Relaxed structures: F-43m GaP(110) on I-42d CaGeN2(110)

4 cells of GaP(110) on 3 of CaGeN2(110), with [1-10] along [1-10]; the film is strained by +0.0% and −2.5% in the plane and +1.1% along its normal. The learned potential PET-MAD placed the film on the substrate, for up to three pairs of terminations. DFT then relaxed up to 6 Å on each side of the interface, with the rest of the substrate held and the rest of the film rigid, and the same atoms of each slab alone.

The interface (30 Ca, 40 Ga, 30 Ge, 60 N and 40 P atoms), relaxed in r2SCAN+rVV10:
200
Lattice="-5.6585 5.2024 0 -4.3451 -10.4047 0 0 0 51.2" pbc="T T F"
N -5.556 -5.267 6.873
N -5.994 -0.065 6.873
N -0.773 -0.065 6.873
Ca -4.687 -7.963 6.999
Ca -5.125 -2.761 6.999
Ca -5.562 2.442 6.999
Ge -7.168 -5.051 7.508
Ge -7.606 0.151 7.508
Ge -2.385 0.151 7.508
N -8.142 -3.507 7.603
N -2.921 -3.507 7.603
N -3.359 1.696 7.603
N -7.731 -6.071 8.904
N -8.168 -0.868 8.904
N -2.948 -0.868 8.904
Ca -9.875 -5.144 9.1
Ca -4.654 -5.144 9.1
Ca -5.092 0.058 9.1
Ge -7.623 -2.608 9.161
Ge -2.403 -2.608 9.161
Ge -2.841 2.594 9.161
N -5.388 -8.238 9.397
N -5.826 -3.035 9.397
N -6.264 2.167 9.397
N -8.441 -3.062 10.761
N -3.22 -3.062 10.761
N -3.658 2.141 10.761
Ge -4.565 -7.796 11.032
Ge -5.003 -2.594 11.032
Ge -5.441 2.609 11.032
Ca -7.34 -5.18 11.085
Ca -7.777 0.023 11.085
Ca -2.557 0.023 11.085
N -5.146 -6.057 11.344
N -5.584 -0.855 11.344
N -0.363 -0.855 11.344
N -4.938 -8.66 12.655
N -5.376 -3.457 12.655
N -5.814 1.745 12.655
Ge -4.783 -5.202 12.959
Ca -7.612 -2.601 12.959
Ca -2.392 -2.601 12.959
Ge -5.221 0 12.959
Ge 0 0 12.959
Ca -2.829 2.601 12.959
N -8.215 -5.647 13.263
N -2.994 -5.647 13.263
N -3.432 -0.444 13.263
N -5.605 -5.647 14.576
N -6.043 -0.444 14.576
N -0.822 -0.444 14.576
Ca -4.564 -7.804 14.881
Ge -7.393 -5.202 14.881
Ge -2.173 -5.202 14.881
Ca -5.002 -2.601 14.881
Ge -2.61 0 14.881
Ca -5.44 2.601 14.881
N -7.986 -3.457 15.185
N -2.765 -3.457 15.185
N -3.203 1.745 15.185
N -7.767 -6.059 16.498
N -2.546 -6.059 16.498
N -2.984 -0.856 16.498
Ca -4.783 -5.202 16.802
Ge -7.612 -2.601 16.802
Ge -2.392 -2.601 16.802
Ca -5.221 0 16.802
Ca 0 0 16.802
Ge -2.829 2.601 16.802
N -5.386 -8.248 17.107
N -5.824 -3.046 17.107
N -6.261 2.157 17.107
N -8.434 -3.046 18.42
N -3.213 -3.046 18.42
N -3.651 2.157 18.42
Ge -4.564 -7.804 18.724
Ca -7.393 -5.202 18.724
Ca -2.173 -5.202 18.724
Ge -5.002 -2.601 18.724
Ca -2.61 0 18.724
Ge -5.44 2.601 18.724
N -5.157 -6.059 19.028
N -5.595 -0.856 19.028
N -0.374 -0.856 19.028
N -5.515 -3.501 20.264
N -4.889 -8.672 20.389
N -5.714 1.812 20.366
Ge -4.818 -5.192 20.623
Ca -2.184 -2.476 20.601
Ge -5.201 0.072 20.607
Ca -7.109 -7.784 20.663
Ca -7.803 -2.789 20.679
Ge -0.021 -0.045 20.692
N -8.241 -5.672 20.936
N -3.024 -5.696 20.852
N -3.429 -0.439 21.005
N -5.681 -5.68 22.2
Ca -4.871 -2.313 22.226
N -0.864 -0.646 22.306
N -5.996 -0.223 22.256
Ge -7.821 -0.02 22.413
Ge -7.452 -5.326 22.593
Ge -2.585 -0.011 22.63
Ca -4.546 -7.626 22.689
N -2.866 -3.482 22.655
Ca -5.263 2.465 22.758
N -8.242 -3.69 22.976
N -2.947 1.736 22.951
N -2.672 -6.167 23.885
Ge -2.337 -2.622 24.13
N -7.933 -6.252 24.152
Ca -4.678 -4.841 24.204
N -5.668 -2.721 24.248
Ge -7.438 -2.568 24.214
N -3.091 -0.971 24.316
Ca -9.825 -4.938 24.482
Ge -7.03 -7.791 24.591
Ca -5.635 -0.43 24.675
N -6.579 1.802 24.813
N -5.25 -7.938 24.953
Ga -3.001 -0.544 26.383
P -3.82 1.645 26.521
Ga -4.558 -7.392 26.642
P -7.894 -2.59 26.589
Ga -6.138 2.132 26.633
P -0.798 -0.833 26.823
P -4.785 -5.079 26.853
Ga -6.976 -4.613 27.136
P -4.307 -1.659 28.287
Ga -6.675 -1.429 28.405
P -7.137 0.885 28.43
Ga -3.798 -3.941 28.575
P -5.162 -8.243 28.736
Ga -3.095 2.416 28.672
P -8.017 -5.734 28.813
Ga -0.292 -0.068 28.883
Ga -3.556 -0.822 30.446
P -4.679 -4.917 30.54
P -7.522 -2.349 30.464
Ga -6.337 1.764 30.495
Ga -4.194 -7.205 30.563
Ga -6.994 -4.635 30.601
P -1.247 -1.172 30.639
P -4.034 1.456 30.564
P -5.123 -8.244 32.485
P -7.952 -5.643 32.485
Ga -3.853 -4.022 32.485
P -4.365 -1.741 32.485
Ga -6.682 -1.421 32.485
Ga -0.266 -0.12 32.485
P -7.194 0.86 32.485
Ga -3.095 2.481 32.485
Ga -4.232 -7.273 34.427
P -4.744 -4.992 34.427
Ga -7.061 -4.672 34.427
P -7.573 -2.391 34.427
P -1.156 -1.091 34.427
Ga -3.474 -0.771 34.427
P -3.986 1.511 34.427
Ga -6.303 1.831 34.427
P -5.123 -8.244 36.369
P -7.952 -5.643 36.369
Ga -3.853 -4.022 36.369
P -4.365 -1.741 36.369
Ga -6.682 -1.421 36.369
Ga -0.266 -0.12 36.369
P -7.194 0.86 36.369
Ga -3.095 2.481 36.369
Ga -4.232 -7.273 38.311
P -4.744 -4.992 38.311
Ga -7.061 -4.672 38.311
P -7.573 -2.391 38.311
P -1.156 -1.091 38.311
Ga -3.474 -0.771 38.311
P -3.986 1.511 38.311
Ga -6.303 1.831 38.311
Ga -3.84 -4.012 40.226
Ga -6.669 -1.41 40.226
Ga -0.253 -0.11 40.226
Ga -3.082 2.491 40.226
P -5.104 -8.226 40.269
P -7.933 -5.625 40.269
P -4.346 -1.723 40.269
P -7.175 0.878 40.269
P -4.737 -4.99 42.171
P -7.566 -2.389 42.171
P -1.15 -1.089 42.171
P -3.979 1.513 42.171
Ga -4.227 -7.276 42.266
Ga -7.057 -4.675 42.266
Ga -3.47 -0.773 42.266
Ga -6.299 1.828 42.266
Ga -4.35 -10.244 43.746
Ga -7.18 -7.643 43.746
Ga -3.592 -3.741 43.746
Ga -6.422 -1.14 43.746
P -5.001 -8.113 44.348
P -7.83 -5.512 44.348
P -4.243 -1.61 44.348
P -7.072 0.991 44.348

The strained slab of F-43m GaP(110) alone (40 Ga and 40 P atoms), relaxed in r2SCAN+rVV10:
80
Lattice="-5.6585 5.2024 0 -4.3451 -10.4047 0 0 0 32" pbc="T T F"
P -4.624 -4.861 7.034
P -7.454 -2.26 7.034
P -1.037 -0.958 7.034
P -3.866 1.643 7.035
Ga -3.97 -6.989 7.651
Ga -6.799 -4.388 7.651
Ga -3.212 -0.486 7.65
Ga -6.042 2.116 7.651
Ga -3.857 -4.026 9.119
Ga -6.687 -1.425 9.12
Ga -0.271 -0.124 9.12
Ga -3.1 2.477 9.12
P -5.122 -8.24 9.22
P -7.951 -5.639 9.22
P -4.364 -1.737 9.219
P -7.193 0.863 9.219
P -4.727 -4.971 11.122
P -7.556 -2.37 11.123
P -1.14 -1.07 11.123
P -3.969 1.532 11.123
Ga -4.22 -7.26 11.167
Ga -7.049 -4.658 11.167
Ga -3.462 -0.757 11.167
Ga -6.292 1.845 11.167
P -5.123 -8.24 13.087
P -7.952 -5.639 13.087
Ga -3.853 -4.018 13.087
P -4.365 -1.737 13.087
Ga -6.683 -1.417 13.087
Ga -0.266 -0.116 13.087
P -7.194 0.864 13.087
Ga -3.095 2.485 13.087
Ga -4.232 -7.27 15.029
P -4.744 -4.989 15.029
Ga -7.062 -4.668 15.029
P -7.573 -2.388 15.029
P -1.157 -1.087 15.029
Ga -3.475 -0.767 15.029
P -3.986 1.514 15.029
Ga -6.304 1.835 15.029
P -5.123 -8.24 16.971
P -7.952 -5.639 16.971
Ga -3.853 -4.018 16.971
P -4.365 -1.737 16.971
Ga -6.683 -1.417 16.971
Ga -0.266 -0.116 16.971
P -7.194 0.864 16.971
Ga -3.095 2.485 16.971
Ga -4.232 -7.27 18.913
P -4.744 -4.989 18.913
Ga -7.062 -4.668 18.913
P -7.573 -2.388 18.913
P -1.157 -1.087 18.913
Ga -3.475 -0.767 18.913
P -3.986 1.514 18.913
Ga -6.304 1.835 18.913
Ga -3.84 -4.008 20.828
Ga -6.669 -1.407 20.828
Ga -0.253 -0.106 20.828
Ga -3.082 2.495 20.828
P -5.104 -8.222 20.871
P -7.934 -5.621 20.871
P -4.347 -1.719 20.871
P -7.176 0.882 20.871
P -4.737 -4.986 22.773
P -7.567 -2.385 22.773
P -1.15 -1.085 22.773
P -3.98 1.517 22.773
Ga -4.228 -7.272 22.869
Ga -7.057 -4.671 22.869
Ga -3.47 -0.769 22.869
Ga -6.299 1.832 22.869
Ga -4.351 -10.24 24.349
Ga -7.18 -7.639 24.349
Ga -3.593 -3.737 24.349
Ga -6.422 -1.136 24.349
P -5.002 -8.109 24.95
P -7.831 -5.508 24.95
P -4.244 -1.606 24.95
P -7.073 0.995 24.95
